Relaxed surfaces of CsBe6Si9P15 (Cm)

Miller indices refer to the conventional cell with roughly a = 86.2 Å, b = 3.6 Å, c = 7.3 Å, beta = 92.4°. A slab's termination, or an adsorbate's site, needn't be the most stable one. Unless it was free, the lattice is the bulk crystal's, which may come from another functional.

A (711) slab (48 Be, 8 Cs, 120 P and 72 Si atoms), relaxed in r2SCAN+rVV10 with the first 89 atoms held:
248
Lattice="8.1212 0 0 3.9291 44.713 0 0 0 28.7675" pbc="T T F"
P 6.651 28.68 12.233
Be 4.178 40.505 12.205
P 4.226 25.839 12.274
Si 9.872 37.835 12.292
P 7.407 20.506 12.406
P 9.917 23.354 12.412
Be 7.445 35.166 12.38
Cs 5.061 17.673 12.49
Si 5.017 32.496 12.467
Si 8.282 27.158 12.641
Be 10.711 29.827 12.555
Be 5.857 24.483 12.728
Si 3.415 21.821 12.811
P 3.471 7.371 12.944
Si 5.885 10.276 12.916
Si 9.123 19.114 12.895
P 6.737 2.044 13.123
P 1.041 4.885 13.082
P 4.265 14.246 13.2
Si 7.531 8.711 13.32
P 1.749 11.613 13.252
P 5.812 41.42 13.298
P 8.239 44.259 13.258
Be 5.106 6.034 13.407
P 11.505 38.92 13.433
Si 2.677 3.366 13.493
P 9.078 36.082 13.473
Be 0.25 0.696 13.581
P 4.223 30.743 13.648
P 6.651 33.582 13.608
Si 9.872 42.739 13.668
P 7.488 25.405 13.822
P 9.917 28.241 13.783
Si 5.018 37.4 13.843
Be 7.445 40.07 13.756
Be 10.711 34.732 13.931
P 2.719 20.048 14.036
P 5.063 22.893 13.955
Si 8.284 32.061 14.018
P 8.329 17.404 14.088
Be 5.857 29.394 14.106
Si 3.431 26.722 14.194
Be 9.123 24.061 14.283
Si 3.471 12.535 14.393
Si 6.71 21.382 14.375
P 6.737 6.951 14.499
Si 1.056 9.838 14.479
P 4.312 4.45 14.635
P 1.883 1.613 14.674
Cs 7.533 13.977 14.798
P 9.078 40.986 14.849
P 11.506 43.824 14.809
Si 2.676 8.255 14.865
P 5.192 11.154 14.887
Si 5.943 2.927 15.043
Be 8.368 5.599 14.955
P 4.224 35.647 15.024
P 6.651 38.485 14.984
Be 3.515 0.261 15.131
P 7.49 30.308 15.199
P 9.917 33.147 15.159
Si 5.018 42.303 15.218
P 5.063 27.81 15.334
Be 10.711 39.635 15.306
P 2.638 24.969 15.375
Si 8.284 36.965 15.394
P 5.819 19.636 15.508
P 8.329 22.484 15.513
Be 5.857 34.296 15.481
Cs 3.473 16.803 15.591
Si 3.429 31.626 15.568
Si 6.694 26.288 15.743
Be 9.123 28.957 15.656
Be 4.269 23.613 15.83
Si 9.948 20.951 15.912
P 1.883 6.501 16.045
Si 4.297 9.406 16.018
Si 7.535 18.244 15.996
P 5.149 1.174 16.224
P 7.574 4.015 16.183
P 2.677 13.376 16.302
Si 5.943 7.841 16.421
P 8.282 10.743 16.354
P 4.224 40.55 16.399
P 6.65 43.389 16.359
Be 3.518 5.164 16.508
P 9.917 38.05 16.534
Si 1.089 2.496 16.595
P 7.49 35.212 16.574
Si 4.216 12.081 7.724
Cs 2.533 15.191 7.901
P 1.293 8.29 8.215
P 7.864 6.653 8.339
P 4.704 2.956 8.426
P 8.158 12.719 8.375
P 3.119 1.347 8.507
Si 6.094 13.356 8.592
P 3.799 42.331 8.592
P 10.33 40.726 8.667
P 5.476 35.38 8.844
P 7.063 36.988 8.763
P 10.307 31.647 8.942
Be 3.046 7.538 9.107
Si 5.247 10.514 9.083
P 8.967 21.703 9.131
P 5.479 26.362 9.106
P 8.721 30.034 9.05
Cs 6.753 18.937 9.195
P 3.844 24.78 9.158
Be 6.458 2.182 9.266
Si 0.831 5.034 9.262
Be 5.557 41.561 9.428
Si 8.1 44.408 9.418
Be 8.825 36.223 9.596
Si 11.378 39.072 9.581
P 4.892 8.356 9.726
Si 7.352 11.197 9.793
Be 3.956 30.894 9.771
Si 6.525 33.729 9.763
P 8.31 2.998 9.938
P 5.571 15.032 9.925
Si 9.785 28.388 9.95
P 2.772 5.675 9.984
Be 7.212 25.552 9.95
Si 8.918 9.462 10.103
P 3.74 11.943 10.058
Si 2.196 20.361 10.131
Si 4.86 23.116 10.112
P 7.411 42.386 10.106
P 6.105 0.342 10.167
Be 6.642 6.978 10.199
P 10.681 37.049 10.27
P 5.189 39.723 10.332
Be 1.896 1.612 10.39
Si 4.302 4.055 10.37
P 5.822 31.706 10.449
P 8.456 34.388 10.509
Si 11.537 43.419 10.544
P 9.076 26.367 10.631
Be 9.106 40.988 10.55
P 3.597 29.06 10.684
Be 4.252 35.65 10.725
Si 6.683 38.08 10.715
P 4.237 21.065 10.789
P 1.826 18.358 10.908
P 6.808 23.735 10.882
Si 9.947 32.745 10.893
Be 7.5 30.296 10.955
Be 2.658 24.967 11.112
Si 5.118 27.448 11.067
Si 8.397 22.162 11.223
Si 2.464 10.568 11.343
P 5.893 5.305 11.42
P 8.223 7.796 11.418
Si 5.044 13.368 11.35
Cs 9.156 14.82 11.513
P 3.439 2.443 11.626
P 5.003 44.674 11.594
Si 4.205 9.116 11.761
P 6.84 12.055 11.844
P 8.269 39.341 11.759
P 10.637 41.823 11.795
Be 1.806 6.48 11.861
P 3.414 34.003 11.934
Si 7.523 3.809 11.957
P 5.783 36.486 11.968
Be 5.109 1.121 12.051
P 9.052 31.151 12.149
Si 6.615 43.174 12.134
P 10.726 29.893 16.749
P 5.034 32.732 16.713
Be 10.681 44.535 16.694
Si 8.285 41.846 16.762
P 5.872 24.552 16.926
P 8.299 27.393 16.891
Si 3.429 36.508 16.936
Be 5.825 39.196 16.869
Be 9.089 33.86 17.043
P 3.438 22.057 17.061
Si 6.679 31.185 17.103
P 9.241 19.171 17.161
Be 4.217 28.535 17.211
Si 9.954 25.855 17.276
Si 1.945 11.627 17.421
P 7.28 16.52 17.445
Si 5.123 20.557 17.442
Be 7.498 23.211 17.389
P 2.732 3.563 17.731
P 5.042 6.237 17.696
Si 7.731 9.001 17.702
P 0.231 0.755 17.781
P 9.922 42.916 17.902
Si 1.058 7.182 17.978
P 3.678 10.156 17.988
P 7.422 40.124 17.958
P 10.68 34.791 18.134
P 5.065 37.578 18.076
Si 4.32 1.953 18.229
Be 6.761 4.813 18.166
P 5.813 29.464 18.302
P 8.315 32.25 18.252
Be 5.872 44.159 18.344
P 3.461 26.921 18.432
Si 11.52 41.327 18.405
P 5.585 15.637 18.514
P 9.09 24.137 18.482
Be 9.135 38.819 18.519
P 4.261 18.778 18.553
P 6.76 21.598 18.616
Si 6.663 35.991 18.579
Be 4.264 33.491 18.704
Si 9.912 30.667 18.758
Si 5.058 25.335 18.93
Be 7.52 28.163 18.874
Be 2.677 22.829 19.05
Si 2.467 8.597 19.115
Si 6.207 17.669 19.132
Si 8.338 19.991 19.127
Si 7.783 2.44 19.179
Be 1.223 4.051 19.153
Si 4.807 7.967 19.287
Be 8.433 43.428 19.332
P 5.783 3.207 19.403
P 8.268 5.79 19.389
Si 6.868 41.813 19.366
P 3.436 0.442 19.54
P 1.141 11.954 19.454
Cs 1.943 15.841 19.471
Si 10.13 36.478 19.546
Be 3.581 38.084 19.513
P 4.863 42.569 19.588
Si 5.263 31.146 19.721
Be 6.835 32.752 19.692
P 10.635 39.81 19.71
P 8.712 9.9 19.792
Cs 5.736 12.23 19.839
P 8.124 37.232 19.768
Si 8.529 25.822 19.895
Be 10.101 27.427 19.87
P 3.258 31.899 19.947
P 5.771 34.478 19.886
Si 3.788 20.462 20.052
Be 5.309 22.111 20.066
P 6.521 26.567 20.123
P 9.026 29.146 20.061
P 4.188 23.8 20.236
P 9.878 21.175 20.268
P 7.657 18.448 20.556

A (20-1) slab (24 Be, 4 Cs, 60 P and 36 Si atoms), relaxed in r2SCAN+rVV10 with the first 50 atoms held:
124
Lattice="3.5913 0 0 1.7956 43.3969 0 0 0 30.5659" pbc="T T F"
Be 1.796 12.979 12.444
Si 3.591 0.126 12.648
P 3.591 14.155 12.593
P 1.796 1.484 12.82
Be 3.591 30.661 12.852
P 1.796 31.846 13.002
Si 1.796 18.076 13.091
Si 3.591 5.179 13.289
P 3.591 19.389 13.257
P 1.796 6.537 13.461
Be 3.591 35.714 13.491
Cs 1.796 22.473 13.647
P 1.796 36.899 13.641
Si 3.591 10.231 13.933
P 1.796 11.589 14.106
Be 3.591 40.766 14.133
Si 1.796 27.898 14.334
P 1.796 41.951 14.284
P 3.591 29.263 14.508
Si 3.591 15.285 14.556
Be 1.796 2.422 14.775
P 1.796 16.636 14.838
P 3.591 3.607 14.925
Si 1.796 32.961 14.977
P 3.591 34.319 15.15
Be 1.796 7.473 15.416
P 3.591 8.657 15.566
Si 1.796 38.011 15.619
P 3.591 24.928 15.693
P 3.591 39.37 15.791
Si 1.796 26.28 15.978
Be 1.796 12.533 16.059
P 3.591 13.723 16.21
Si 1.796 43.064 16.26
P 1.796 1.025 16.433
Be 3.591 30.203 16.46
P 1.796 31.387 16.611
Si 3.591 4.72 16.902
Cs 3.591 19.101 16.891
P 1.796 6.078 17.075
Be 3.591 35.255 17.105
P 1.796 22.185 17.281
P 1.796 36.44 17.255
Si 3.591 23.5 17.447
Si 3.591 9.772 17.542
P 1.796 11.131 17.714
Be 3.591 40.308 17.746
Si 1.796 27.461 17.95
P 1.796 41.492 17.896
P 3.591 28.82 18.123
P 3.591 9.732 8.26
P 3.591 40.373 8.311
P 3.591 25.816 8.383
Be 1.796 8.777 8.614
Si 1.796 27.08 8.668
P 3.591 14.784 8.944
Si 1.796 39.257 8.858
P 1.796 2.042 8.976
Be 1.796 13.772 9.295
P 1.796 32.524 9.276
Si 3.591 0.895 9.504
Cs 3.591 19.863 9.623
Be 3.591 31.524 9.645
P 1.796 6.96 9.769
Si 3.591 5.721 9.93
P 1.796 22.976 10.043
P 1.796 37.372 10.038
Si 3.591 24.279 10.146
Si 3.591 10.704 10.219
Be 3.591 36.305 10.239
Be 3.591 41.222 10.445
P 1.796 12.031 10.506
Si 1.796 28.444 10.538
P 1.796 42.413 10.669
P 3.591 29.754 10.84
Si 3.591 15.707 10.919
Be 1.796 2.847 11.136
P 1.796 17.104 11.054
P 3.591 4.024 11.337
Si 1.796 33.365 11.282
P 3.591 34.721 11.582
Be 1.796 7.994 11.88
P 3.591 9.16 11.936
Si 1.796 38.477 12.069
P 3.591 39.844 12.137
P 3.591 25.406 12.151
Si 1.796 26.783 12.213
Si 3.591 14.816 18.194
Be 1.796 2.01 18.359
P 1.796 16.191 18.364
P 3.591 3.175 18.514
Si 1.796 32.561 18.527
P 3.591 33.889 18.788
Be 1.796 6.941 19.082
P 3.591 8.162 19.134
Si 1.796 37.479 19.284
P 3.591 38.848 19.375
P 3.591 24.443 19.569
Be 1.796 12.014 19.687
Si 1.796 25.842 19.657
P 3.591 13.2 19.786
Si 1.796 42.558 19.927
P 1.796 0.543 19.953
Be 3.591 29.801 20.089
P 1.796 30.983 20.172
Si 1.796 17.147 20.427
Si 3.591 4.345 20.491
P 3.591 18.456 20.604
Si 3.591 9.658 20.744
Be 3.591 34.919 20.743
P 1.796 5.675 20.816
Cs 1.796 21.422 20.849
P 1.796 36.01 20.922
Be 3.591 40.233 20.977
P 1.796 10.668 21.542
Si 1.796 27.312 21.454
Be 1.796 1.864 21.606
Si 3.591 14.497 21.565
P 1.796 41.109 21.554
Si 1.796 32.541 21.753
P 3.591 28.474 21.931
P 3.591 2.703 22.022
P 1.796 15.615 22.223
P 3.591 33.443 22.63

A (20-1) slab (24 Be, 4 Cs, 60 P and 36 Si atoms), relaxed in r2SCAN+rVV10 with the first 50 atoms held:
124
Lattice="3.5913 0 0 1.7956 43.3969 0 0 0 30.5659" pbc="T T F"
Be 1.796 12.979 12.444
Si 3.591 0.126 12.648
P 3.591 14.155 12.593
P 1.796 1.484 12.82
Be 3.591 30.661 12.852
P 1.796 31.846 13.002
Si 1.796 18.076 13.091
Si 3.591 5.179 13.289
P 3.591 19.389 13.257
P 1.796 6.537 13.461
Be 3.591 35.714 13.491
Cs 1.796 22.473 13.647
P 1.796 36.899 13.641
Si 3.591 10.231 13.933
P 1.796 11.589 14.106
Be 3.591 40.766 14.133
Si 1.796 27.898 14.334
P 1.796 41.951 14.284
P 3.591 29.263 14.508
Si 3.591 15.285 14.556
Be 1.796 2.422 14.775
P 1.796 16.636 14.838
P 3.591 3.607 14.925
Si 1.796 32.961 14.977
P 3.591 34.319 15.15
Be 1.796 7.473 15.416
P 3.591 8.657 15.566
Si 1.796 38.011 15.619
P 3.591 24.928 15.693
P 3.591 39.37 15.791
Si 1.796 26.28 15.978
Be 1.796 12.533 16.059
P 3.591 13.723 16.21
Si 1.796 43.064 16.26
P 1.796 1.025 16.433
Be 3.591 30.203 16.46
P 1.796 31.387 16.611
Si 3.591 4.72 16.902
Cs 3.591 19.101 16.891
P 1.796 6.078 17.075
Be 3.591 35.255 17.105
P 1.796 22.185 17.281
P 1.796 36.44 17.255
Si 3.591 23.5 17.447
Si 3.591 9.772 17.542
P 1.796 11.131 17.714
Be 3.591 40.308 17.746
Si 1.796 27.461 17.95
P 1.796 41.492 17.896
P 3.591 28.82 18.123
P 3.591 9.729 8.258
P 3.591 40.373 8.277
P 3.591 25.81 8.366
Be 1.796 8.771 8.62
Si 1.796 27.079 8.671
P 3.591 14.771 8.949
P 1.796 2.054 8.971
Si 1.796 39.353 9.005
Be 1.796 13.764 9.294
P 1.796 32.519 9.277
Si 3.591 0.92 9.543
Cs 3.591 19.883 9.63
Be 3.591 31.519 9.646
P 1.796 6.96 9.779
Si 3.591 5.711 9.908
P 1.796 22.986 10.036
P 1.796 37.377 10.044
Si 3.591 24.29 10.139
Si 3.591 10.699 10.216
Be 3.591 36.315 10.246
Be 3.591 41.217 10.417
P 1.796 12.028 10.509
Si 1.796 28.439 10.546
P 1.796 42.419 10.669
P 3.591 29.751 10.842
Si 3.591 15.705 10.923
P 1.796 17.105 11.049
Be 1.796 2.853 11.138
P 3.591 4.029 11.338
Si 1.796 33.366 11.279
P 3.591 34.722 11.58
Be 1.796 7.993 11.877
P 3.591 9.16 11.935
Si 1.796 38.476 12.069
P 3.591 39.846 12.13
P 3.591 25.399 12.152
Si 1.796 26.778 12.217
Si 3.591 14.816 18.194
Be 1.796 2.01 18.362
P 1.796 16.192 18.362
P 3.591 3.179 18.52
Si 1.796 32.562 18.523
P 3.591 33.889 18.786
Be 1.796 6.946 19.08
P 3.591 8.166 19.133
Si 1.796 37.475 19.288
P 3.591 38.847 19.37
P 3.591 24.437 19.569
Be 1.796 12.015 19.687
Si 1.796 25.833 19.656
P 3.591 13.203 19.786
Si 1.796 42.561 19.92
P 1.796 0.544 19.963
Be 3.591 29.812 20.083
P 1.796 30.987 20.171
Si 1.796 17.141 20.427
Si 3.591 4.353 20.499
P 3.591 18.453 20.602
Si 3.591 9.658 20.749
Be 3.591 34.923 20.737
P 1.796 5.685 20.814
Cs 1.796 21.408 20.855
P 1.796 36.017 20.935
Be 3.591 40.226 20.977
P 1.796 10.668 21.544
Si 1.796 27.291 21.46
P 1.796 41.1 21.546
Be 1.796 1.876 21.606
Si 3.591 14.492 21.574
Si 1.796 32.543 21.755
P 3.591 28.471 21.913
P 3.591 2.719 22.035
P 1.796 15.613 22.226
P 3.591 33.446 22.631

A (71-2) slab (60 Be, 10 Cs, 150 P and 90 Si atoms), relaxed in r2SCAN+rVV10 with the first 114 atoms held:
310
Lattice="10.2297 0 0 0.1108 43.7298 0 0 0 28.9674" pbc="T T F"
P 1.877 39.78 12.206
P 6.992 39.78 12.206
Si 0.505 2.637 12.331
Si 5.62 2.636 12.331
P 4.332 24.272 12.307
P 9.579 24.295 12.436
P 1.8 9.207 12.457
P 6.919 9.208 12.46
P 0.471 15.842 12.504
Si 3.136 30.876 12.494
Si 8.254 30.876 12.496
P 5.726 15.866 12.641
P 4.434 37.447 12.622
P 9.549 37.446 12.622
Be 3.063 0.131 12.778
Be 8.178 0.131 12.778
Cs 1.84 21.621 12.845
P 6.955 21.79 12.815
P 4.36 6.529 12.936
P 9.474 6.525 12.937
Be 0.58 28.363 12.943
Be 5.695 28.377 12.94
Si 3.098 13.1 13.063
Si 8.214 13.122 13.059
P 1.877 34.766 13.101
P 6.991 34.766 13.1
Si 0.616 41.352 13.225
Si 5.731 41.353 13.225
P 1.802 4.193 13.353
P 6.917 4.193 13.352
Si 3.149 25.864 13.4
Si 8.241 25.86 13.378
Be 0.54 10.607 13.506
Be 5.658 10.607 13.51
P 4.434 32.431 13.517
P 9.549 32.435 13.516
Si 1.838 17.256 13.621
Be 3.174 38.847 13.672
Be 8.288 38.846 13.672
P 4.359 1.513 13.83
P 9.474 1.514 13.83
Si 5.695 23.318 13.842
Si 3.099 8.101 13.954
Si 8.214 8.097 13.955
P 1.875 29.752 13.992
P 6.994 29.752 13.996
Si 4.385 14.72 14.063
Si 9.52 14.724 14.082
Si 0.616 36.339 14.119
Si 5.731 36.338 14.118
P 1.913 42.909 14.246
P 7.028 42.909 14.246
Be 0.542 5.593 14.402
Be 5.656 5.593 14.401
P 4.434 27.434 14.407
P 9.549 27.407 14.412
P 1.838 11.976 14.562
P 6.953 11.992 14.56
P 0.578 18.785 14.648
Cs 5.693 18.955 14.618
Be 3.174 33.831 14.566
Be 8.288 33.834 14.565
P 4.47 40.229 14.724
P 9.585 40.229 14.724
Si 3.099 3.085 14.849
Si 8.214 3.086 14.849
P 1.811 24.721 14.825
P 4.397 9.657 14.977
P 9.509 9.656 14.974
P 8.179 16.291 15.022
P 7.058 24.744 14.953
Si 0.615 31.324 15.011
Si 5.732 31.325 15.014
P 1.913 37.896 15.14
P 7.028 37.895 15.14
P 3.205 16.314 15.158
Be 0.541 0.579 15.295
Be 5.656 0.58 15.295
P 4.434 22.239 15.333
Cs 9.548 22.07 15.362
P 1.838 6.977 15.454
P 6.953 6.974 15.454
Be 3.173 28.825 15.458
Be 8.288 28.812 15.46
Si 0.577 13.549 15.581
Si 5.692 13.571 15.577
P 4.47 35.215 15.617
P 9.585 35.215 15.618
Si 3.21 41.801 15.742
Si 8.324 41.801 15.742
P 4.395 4.642 15.869
P 9.511 4.642 15.87
Si 0.627 26.313 15.917
Si 5.72 26.309 15.895
Be 3.136 11.056 16.027
Be 8.248 11.055 16.024
P 1.913 32.88 16.034
P 7.028 32.883 16.033
Si 9.546 17.704 16.139
Be 0.652 39.296 16.189
Be 5.767 39.295 16.189
P 1.838 1.962 16.348
P 6.953 1.962 16.348
Si 3.174 23.767 16.36
Si 0.577 8.55 16.472
Si 5.692 8.546 16.473
P 4.472 30.201 16.513
P 9.583 30.201 16.51
Si 1.864 15.169 16.581
Si 6.998 15.173 16.6
Si 3.209 36.787 16.636
Si 8.325 36.787 16.636
P 4.506 43.358 16.764
P 9.621 43.358 16.764
P 1.877 3.306 8.205
P 6.373 2.814 8.417
Si 2.681 25.722 8.381
P 3.894 30.962 8.526
Si 8.77 13.016 8.72
P 8.929 31.147 8.707
P 4.872 1.253 8.881
Si 4.345 13.912 8.896
P 2.283 29.404 8.862
P 7.495 29.499 8.939
Si 1.204 40.059 8.94
P 9.031 0.184 9.011
Be 1.075 9.61 9.048
Be 6.313 9.595 9.01
Si 7.743 7.874 9.136
Si 5.986 15.565 9.133
Cs 0.676 17.701 9.061
Si 10.232 23.099 9.131
Si 8.739 24.817 9.144
Be 2.78 38.532 9.132
Be 8.722 37.538 9.212
P 1.96 42.055 9.2
P 7.472 42.52 9.241
Si 2.602 7.97 9.251
P 4.502 26.616 9.283
P 9.725 26.727 9.324
P 1.931 11.408 9.359
Si 10.303 36.007 9.42
P 7.112 11.442 9.491
Si 6.41 34.707 9.466
Be 0.855 4.412 9.582
P 5.539 17.636 9.561
Be 8.094 32.941 9.638
P 4.556 39.428 9.567
P 9.427 39.449 9.606
Si 3.074 2.346 9.748
Be 5.842 4.432 9.654
P 8.077 15 9.698
P 6.807 23.944 9.747
Si 8.038 2.06 9.787
P 1.979 23.956 9.802
Be 3.406 32.528 9.817
P 4.517 8.845 9.941
Cs 4.706 21.101 9.948
Si 5.638 30.43 9.927
P 9.575 8.805 9.962
P 2.913 15.258 10.021
Si 0.569 30.455 9.953
P 1.974 36.857 10.064
P 6.933 36.861 10.085
P 9.427 21.392 10.22
Be 5.787 43.491 10.202
Be 0.611 43.366 10.271
P 6.95 6.142 10.361
P 1.838 6.18 10.409
Si 0.29 12.566 10.356
Be 3.143 28.03 10.353
Be 8.31 28.045 10.385
Si 5.507 12.652 10.491
P 4.446 34.272 10.471
P 9.545 34.272 10.589
Si 3.27 40.863 10.65
P 9.425 3.682 10.745
Si 8.268 41.036 10.752
P 4.305 3.848 10.938
Be 2.958 10.218 10.889
Si 0.595 25.456 10.88
Si 5.616 25.523 10.886
Be 8.138 10.187 10.985
P 1.787 32.044 11.041
Si 4.196 16.771 11.128
P 6.853 32.007 11.083
Be 0.576 38.384 11.124
Be 5.644 38.404 11.095
P 1.797 1.103 11.251
Si 8.153 22.891 11.314
P 6.885 1.073 11.413
Si 0.508 7.636 11.495
Si 5.639 7.62 11.474
Si 1.651 14.156 11.508
Si 6.848 14.251 11.506
P 4.452 29.295 11.509
P 9.595 29.323 11.522
Si 3.227 35.823 11.623
Si 8.272 35.869 11.635
P 4.494 42.489 11.682
Be 8.208 5.124 11.846
P 9.625 42.48 11.792
Be 3.055 5.204 11.928
Cs 8.282 18.404 11.899
P 1.905 27.022 11.897
P 7.006 27.028 11.855
P 4.339 11.512 12.033
P 9.475 11.521 12.077
P 3.005 18.377 12.085
Be 0.592 33.402 12.096
Be 5.68 33.392 12.103
P 1.887 27.958 16.841
Be 3.122 6.019 16.877
Be 8.212 6.023 16.873
P 7.024 27.816 16.973
Be 5.724 34.246 17.005
P 4.461 12.437 17.095
P 9.587 12.366 17.098
P 9.51 25.037 17.102
Be 0.648 34.327 17.106
Cs 2.92 19.556 17.18
P 1.989 40.668 17.184
Si 0.56 3.538 17.336
P 8.295 19.179 17.301
P 7.072 40.665 17.282
Si 5.745 3.587 17.35
P 1.918 10.119 17.462
P 7.003 10.161 17.467
P 4.461 25.269 17.511
Si 3.229 31.774 17.47
P 9.534 38.392 17.545
Si 8.28 31.701 17.595
P 5.6 16.457 17.724
P 0.686 16.737 17.733
Be 3.086 1.018 17.843
P 4.48 38.3 17.751
Be 8.161 1 17.876
P 4.325 7.389 17.923
P 9.398 7.417 17.882
Be 0.649 29.303 17.92
P 6.999 35.562 17.998
Si 8.363 13.932 18.117
Si 3.233 14.033 18.129
P 2.044 22.874 18.142
Be 5.795 29.235 18.091
Cs 6.546 22.282 18.184
P 1.793 35.841 18.183
Si 0.628 42.104 18.226
Si 8.381 26.53 18.285
Si 5.867 42.275 18.328
P 1.836 5.143 18.378
Si 3.124 26.961 18.398
P 6.965 5.148 18.501
P 4.407 33.382 18.452
Be 0.623 11.384 18.607
Be 5.722 11.499 18.608
Si 7.033 17.925 18.642
P 9.57 33.329 18.644
Be 3.177 39.783 18.731
Si 0.612 24.453 18.784
Be 8.266 39.601 18.78
P 4.483 2.554 18.902
P 9.442 2.56 18.887
Si 3.132 8.988 19.014
Si 8.198 9.003 19.027
P 1.838 30.852 19.029
Be 5.942 6.903 19.148
Si 9.657 15.517 19.236
P 7.16 30.617 19.194
Si 5.761 37 19.171
Si 0.397 37.401 19.199
Be 0.413 6.499 19.329
P 9.981 27.834 19.286
Be 8.549 35.071 19.291
Be 3.072 34.768 19.441
P 1.797 43.693 19.369
P 7.166 43.71 19.4
Si 8.93 4.719 19.508
P 1.871 12.988 19.52
Si 2.587 3.41 19.553
P 6.936 13.117 19.628
P 4.586 28.143 19.612
Si 1.314 33.034 19.629
Si 6.175 15.196 19.71
Si 3.864 15.823 19.683
Be 8.666 29.364 19.699
Be 3.384 29.718 19.73
P 9.99 40.623 19.699
Be 5.28 0.877 19.832
Be 1.001 1.882 19.757
P 5.521 19.186 19.796
P 4.552 41.088 19.782
P 1.381 26.358 19.887
P 10.043 9.931 20.044
P 7.705 25.206 20.009
P 1.432 39.263 19.981
Si 3.805 43.087 20.029
P 4.854 10.063 20.069
P 3.825 18.022 20.235
P 7.408 38.18 20.216
P 1.261 8.288 20.268
Si 1.537 14.99 20.318
P 7.936 16.643 20.315
P 9.258 23.807 20.281
P 6.437 8.487 20.419
Cs 0.19 19.369 20.369
P 8.996 36.645 20.594
Si 4.627 33.524 20.721
P 4.592 35.756 20.756
Cs 4.324 24.851 21.196
